Relaxed structures: CsCdBi

Shear strain was applied to CsCdBi between [100] and [001]. The strain is the decrease of the right angle between them, in hundredths of a radian. Indices refer to the conventional cell of the ordered crystal (P4/nmm). Only the atoms relaxed in the strained cells.

CsCdBi (P4/nmm), relaxed in HSE12s (our DFT code):
{"group": "P4/nmm", "origin": 2, "cell": {"a": 5.082, "c": 9.187}, "sites": [["Bi", "2c", 0.25, 0.25, 0.1872], ["Cd", "2a", 0.25, 0.75, 0], ["Cs", "2c", 0.25, 0.25, 0.6609]]}

CsCdBi (P4/nmm), relaxed in LDA (SIESTA):
{"group": "P4/nmm", "origin": 2, "cell": {"a": 4.944, "c": 8.693}, "sites": [["Bi", "2c", 0.25, 0.25, 0.1964], ["Cd", "2a", 0.25, 0.75, 0], ["Cs", "2c", 0.25, 0.25, 0.6608]]}

CsCdBi (P4/nmm), +1.8% shear strain between [100] and [001], relaxed in r2SCAN (our DFT code):
{"group": "P2_1/m", "cell": {"a": 5.093, "b": 5.093, "c": 9.099, "beta": 91.03}, "sites": [["Bi", "2e", 0.2524, 0.75, 0.188], ["Cd", "2e", 0.2515, 0.25, 0], ["Cs", "2e", 0.2431, 0.75, 0.6603]]}

CsCdBi (P4/nmm), +1.8% shear strain between [100] and [001], relaxed in PBEsol (our DFT code):
{"group": "P2_1/m", "cell": {"a": 5.027, "b": 5.027, "c": 8.916, "beta": 91.03}, "sites": [["Bi", "2e", 0.2524, 0.75, 0.1907], ["Cd", "2e", 0.2518, 0.25, 0], ["Cs", "2e", 0.2432, 0.75, 0.6629]]}

CsCdBi (P4/nmm), +1.8% shear strain between [100] and [001], relaxed in HSE06 (our DFT code):
{"group": "P2_1/m", "cell": {"a": 5.082, "b": 5.082, "c": 9.189, "beta": 91.03}, "sites": [["Bi", "2e", 0.2521, 0.75, 0.1872], ["Cd", "2e", 0.2515, 0.25, 0], ["Cs", "2e", 0.2435, 0.75, 0.662]]}

CsCdBi (P4/nmm), +1.8% shear strain between [100] and [001], relaxed in LDA (SIESTA):
{"group": "P2_1/m", "cell": {"a": 4.944, "b": 4.944, "c": 8.693, "beta": 91.03}, "sites": [["Bi", "2e", 0.2532, 0.75, 0.1964], ["Cd", "2e", 0.2515, 0.25, 0], ["Cs", "2e", 0.2426, 0.75, 0.6608]]}

CsCdBi (P4/nmm), +3.6% shear strain between [100] and [001], relaxed in r2SCAN (our DFT code):
{"group": "P2_1/m", "cell": {"a": 5.094, "b": 5.093, "c": 9.1, "beta": 92.06}, "sites": [["Bi", "2e", 0.2556, 0.75, 0.1881], ["Cd", "2e", 0.2526, 0.25, 0.0001], ["Cs", "2e", 0.2359, 0.75, 0.6603]]}

CsCdBi (P4/nmm), +3.6% shear strain between [100] and [001], relaxed in PBEsol (our DFT code):
{"group": "P2_1/m", "cell": {"a": 5.027, "b": 5.027, "c": 8.917, "beta": 92.06}, "sites": [["Bi", "2e", 0.2551, 0.75, 0.1908], ["Cd", "2e", 0.2533, 0.25, 0.0001], ["Cs", "2e", 0.2362, 0.75, 0.6629]]}

CsCdBi (P4/nmm), +3.6% shear strain between [100] and [001], relaxed in HSE06 (our DFT code):
{"group": "P2_1/m", "cell": {"a": 5.083, "b": 5.082, "c": 9.191, "beta": 92.06}, "sites": [["Bi", "2e", 0.2549, 0.75, 0.1873], ["Cd", "2e", 0.2527, 0.25, 0.0001], ["Cs", "2e", 0.2368, 0.75, 0.6619]]}

CsCdBi (P4/nmm), +3.6% shear strain between [100] and [001], relaxed in LDA (SIESTA):
{"group": "P2_1/m", "cell": {"a": 4.944, "b": 4.944, "c": 8.694, "beta": 92.06}, "sites": [["Bi", "2e", 0.2563, 0.75, 0.1965], ["Cd", "2e", 0.2531, 0.25, 0.0001], ["Cs", "2e", 0.2352, 0.75, 0.6607]]}

CsCdBi (P4/nmm), +5.4% shear strain between [100] and [001], relaxed in r2SCAN (our DFT code):
{"group": "P2_1/m", "cell": {"a": 5.095, "b": 5.093, "c": 9.102, "beta": 93.09}, "sites": [["Bi", "2e", 0.2595, 0.75, 0.1882], ["Cd", "2e", 0.2534, 0.25, 0.0001], ["Cs", "2e", 0.2283, 0.75, 0.6603]]}

CsCdBi (P4/nmm), +5.4% shear strain between [100] and [001], relaxed in PBEsol (our DFT code):
{"group": "P2_1/m", "cell": {"a": 5.028, "b": 5.027, "c": 8.919, "beta": 93.09}, "sites": [["Bi", "2e", 0.2587, 0.75, 0.1909], ["Cd", "2e", 0.2544, 0.25, 0.0002], ["Cs", "2e", 0.2288, 0.75, 0.6628]]}

CsCdBi (P4/nmm), +5.4% shear strain between [100] and [001], relaxed in HSE06 (our DFT code):
{"group": "P2_1/m", "cell": {"a": 5.084, "b": 5.082, "c": 9.192, "beta": 93.09}, "sites": [["Bi", "2e", 0.2584, 0.75, 0.1874], ["Cd", "2e", 0.2536, 0.25, 0.0002], ["Cs", "2e", 0.2297, 0.75, 0.6619]]}

CsCdBi (P4/nmm), +5.4% shear strain between [100] and [001], relaxed in HSE12s (our DFT code):
{"group": "P2_1/m", "cell": {"a": 5.084, "b": 5.082, "c": 9.192, "beta": 93.09}, "sites": [["Bi", "2e", 0.2597, 0.75, 0.1874], ["Cd", "2e", 0.2529, 0.25, 0.0002], ["Cs", "2e", 0.2291, 0.75, 0.6609]]}

CsCdBi (P4/nmm), +5.4% shear strain between [100] and [001], relaxed in LDA (SIESTA):
{"group": "P2_1/m", "cell": {"a": 4.945, "b": 4.944, "c": 8.696, "beta": 93.09}, "sites": [["Bi", "2e", 0.2599, 0.75, 0.1966], ["Cd", "2e", 0.2545, 0.25, 0.0002], ["Cs", "2e", 0.2276, 0.75, 0.6606]]}
